Relaxed structures: Im-3m Fe(110) on P42/mnm MgF2(101)

9 cells of Fe(110) on 2 of MgF2(101), with [1-13] along [010]; the film is strained by +1.2% and −4.0% in the plane and +1.5% along its normal. The learned potential PET-MAD placed the film on the substrate, for up to three pairs of terminations. DFT then relaxed up to 6 Å on each side of the interface, with the rest of the substrate held and the rest of the film rigid, and the same atoms of each slab alone.

The interface (F64Fe54Mg32), relaxed in r2SCAN+rVV10:
150
Lattice="4.5863 0 0 0 10.99 0 0 0 44.8" pbc="T T F"
F 0.908 2.258 6.638
F 1.381 5.004 6.636
F 0.908 7.753 6.638
F 1.381 10.499 6.636
Mg 0.13 0.723 7.425
Mg 2.162 3.471 7.424
Mg 0.13 6.218 7.425
Mg 2.162 8.966 7.424
F 3.187 1.837 8.091
F 3.69 4.585 8.093
F 3.187 7.332 8.091
F 3.69 10.079 8.093
F 0.902 0.598 9.215
F 1.39 3.345 9.215
F 0.902 6.093 9.215
F 1.39 8.84 9.215
Mg 2.314 1.75 9.925
Mg 4.566 4.497 9.925
Mg 2.314 7.245 9.925
Mg 4.566 9.992 9.925
F 3.191 0.156 10.69
F 3.689 2.903 10.69
F 3.191 5.651 10.69
F 3.689 8.398 10.69
F 1.388 1.682 11.7
F 0.905 4.429 11.7
F 1.388 7.177 11.7
F 0.905 9.924 11.7
Mg 2.293 0.093 12.465
Mg 0 2.84 12.465
Mg 2.293 5.588 12.465
Mg 0 8.335 12.465
F 3.682 1.252 13.23
F 3.198 3.999 13.23
F 3.682 6.747 13.23
F 3.198 9.494 13.23
F 1.388 0.015 14.227
F 0.905 2.762 14.227
F 1.388 5.51 14.227
F 0.905 8.257 14.227
Mg 0 1.173 14.991
Mg 2.293 3.921 14.991
Mg 0 6.668 14.991
Mg 2.293 9.416 14.991
F 3.198 2.332 15.756
F 3.682 5.08 15.756
F 3.198 7.827 15.756
F 3.682 10.575 15.756
F 0.905 1.095 16.753
F 1.388 3.842 16.753
F 0.905 6.59 16.753
F 1.388 9.338 16.753
Mg 2.293 2.254 17.517
Mg 0 5.001 17.517
Mg 2.293 7.749 17.517
Mg 0 10.496 17.517
F 3.198 0.665 18.282
F 3.682 3.413 18.282
F 3.198 6.16 18.282
F 3.682 8.908 18.282
F 1.388 2.175 19.279
F 0.905 4.923 19.279
F 1.388 7.67 19.279
F 0.905 10.418 19.279
Mg 2.293 0.587 20.044
Mg 0 3.334 20.044
Mg 2.293 6.082 20.044
Mg 0 8.829 20.044
F 3.693 1.734 20.805
F 3.192 4.488 20.812
F 3.69 7.234 20.817
F 3.189 9.977 20.809
F 1.409 0.519 21.826
F 0.886 3.269 21.826
F 1.396 6.01 21.82
F 0.901 8.754 21.821
Mg 4.579 1.66 22.582
Mg 2.297 4.415 22.584
Mg 0.002 7.16 22.59
Mg 2.302 9.902 22.587
F 3.716 0.043 23.339
F 3.159 2.796 23.321
F 3.699 5.562 23.356
F 3.182 8.297 23.358
F 0.884 1.595 24.372
F 1.395 4.353 24.371
F 0.914 7.088 24.375
F 1.418 9.837 24.379
Mg 2.269 2.732 25.11
Mg 0.01 5.488 25.138
Mg 0.018 10.958 25.127
Mg 2.302 8.221 25.151
F 3.212 1.169 25.759
F 3.672 3.897 25.75
F 3.235 6.674 25.902
F 3.678 9.41 25.866
Fe 3.125 1.327 27.841
Fe 3.674 3.811 27.84
Fe 0.129 8.748 27.915
Fe 2.591 9.863 27.939
Fe 4.205 6.293 28.023
Fe 1.105 2.57 28.116
Fe 1.579 4.972 28.051
Fe 2.064 7.411 28.064
Fe 0.604 0.167 28.178
Fe 4.4 1.949 30.03
Fe 2.396 3.19 30.017
Fe 0.329 4.393 30.027
Fe 2.889 5.621 30.016
Fe 3.405 8.073 30.003
Fe 1.358 9.284 30.028
Fe 3.887 10.493 30.039
Fe 1.885 0.755 30.056
Fe 0.846 6.844 30.053
Fe 0.593 0.124 32.065
Fe 3.146 1.351 32.071
Fe 1.108 2.571 32.063
Fe 3.655 3.788 32.053
Fe 1.618 5.009 32.062
Fe 4.162 6.226 32.059
Fe 2.129 7.455 32.055
Fe 0.085 8.671 32.061
Fe 2.632 9.895 32.063
Fe 1.871 0.735 34.098
Fe 4.419 1.956 34.098
Fe 2.381 3.177 34.098
Fe 0.343 4.398 34.098
Fe 2.89 5.62 34.098
Fe 0.852 6.841 34.098
Fe 3.4 8.062 34.098
Fe 1.362 9.283 34.098
Fe 3.91 10.504 34.098
Fe 0.597 0.124 36.147
Fe 3.145 1.346 36.147
Fe 1.107 2.567 36.147
Fe 3.655 3.788 36.147
Fe 1.616 5.009 36.147
Fe 4.164 6.23 36.147
Fe 2.126 7.451 36.147
Fe 0.088 8.672 36.147
Fe 2.636 9.893 36.147
Fe 1.871 0.735 38.197
Fe 4.419 1.956 38.197
Fe 2.381 3.177 38.197
Fe 0.343 4.398 38.197
Fe 2.89 5.62 38.197
Fe 0.852 6.841 38.197
Fe 3.4 8.062 38.197
Fe 1.362 9.283 38.197
Fe 3.91 10.504 38.197

The strained slab of Im-3m Fe(110) alone (Fe54), relaxed in r2SCAN+rVV10:
54
Lattice="4.5863 0 0 0 10.99 0 0 0 24" pbc="T T F"
Fe 0.625 0.109 6.922
Fe 3.173 1.33 6.922
Fe 1.135 2.552 6.922
Fe 3.683 3.773 6.922
Fe 1.645 4.994 6.922
Fe 4.193 6.215 6.922
Fe 2.154 7.436 6.922
Fe 0.116 8.657 6.922
Fe 2.664 9.878 6.922
Fe 1.899 0.72 8.938
Fe 4.447 1.941 8.938
Fe 2.409 3.162 8.938
Fe 0.371 4.383 8.938
Fe 2.919 5.604 8.938
Fe 0.88 6.825 8.938
Fe 3.428 8.047 8.938
Fe 1.39 9.268 8.938
Fe 3.938 10.489 8.938
Fe 0.625 0.109 10.978
Fe 3.173 1.33 10.978
Fe 1.135 2.552 10.978
Fe 3.683 3.773 10.978
Fe 1.645 4.994 10.978
Fe 4.193 6.215 10.978
Fe 2.154 7.436 10.978
Fe 0.116 8.657 10.978
Fe 2.664 9.878 10.978
Fe 1.899 0.72 13.025
Fe 4.447 1.941 13.025
Fe 2.409 3.162 13.025
Fe 0.371 4.383 13.025
Fe 2.919 5.604 13.025
Fe 0.88 6.826 13.025
Fe 3.428 8.047 13.025
Fe 1.39 9.268 13.025
Fe 3.938 10.489 13.025
Fe 0.625 0.109 15.075
Fe 3.173 1.33 15.075
Fe 1.135 2.552 15.075
Fe 3.683 3.773 15.075
Fe 1.645 4.994 15.075
Fe 4.193 6.215 15.075
Fe 2.154 7.436 15.075
Fe 0.116 8.657 15.075
Fe 2.664 9.878 15.075
Fe 1.899 0.72 17.124
Fe 4.447 1.941 17.124
Fe 2.409 3.162 17.124
Fe 0.371 4.383 17.124
Fe 2.919 5.604 17.124
Fe 0.88 6.826 17.124
Fe 3.428 8.047 17.124
Fe 1.39 9.268 17.124
Fe 3.938 10.489 17.124
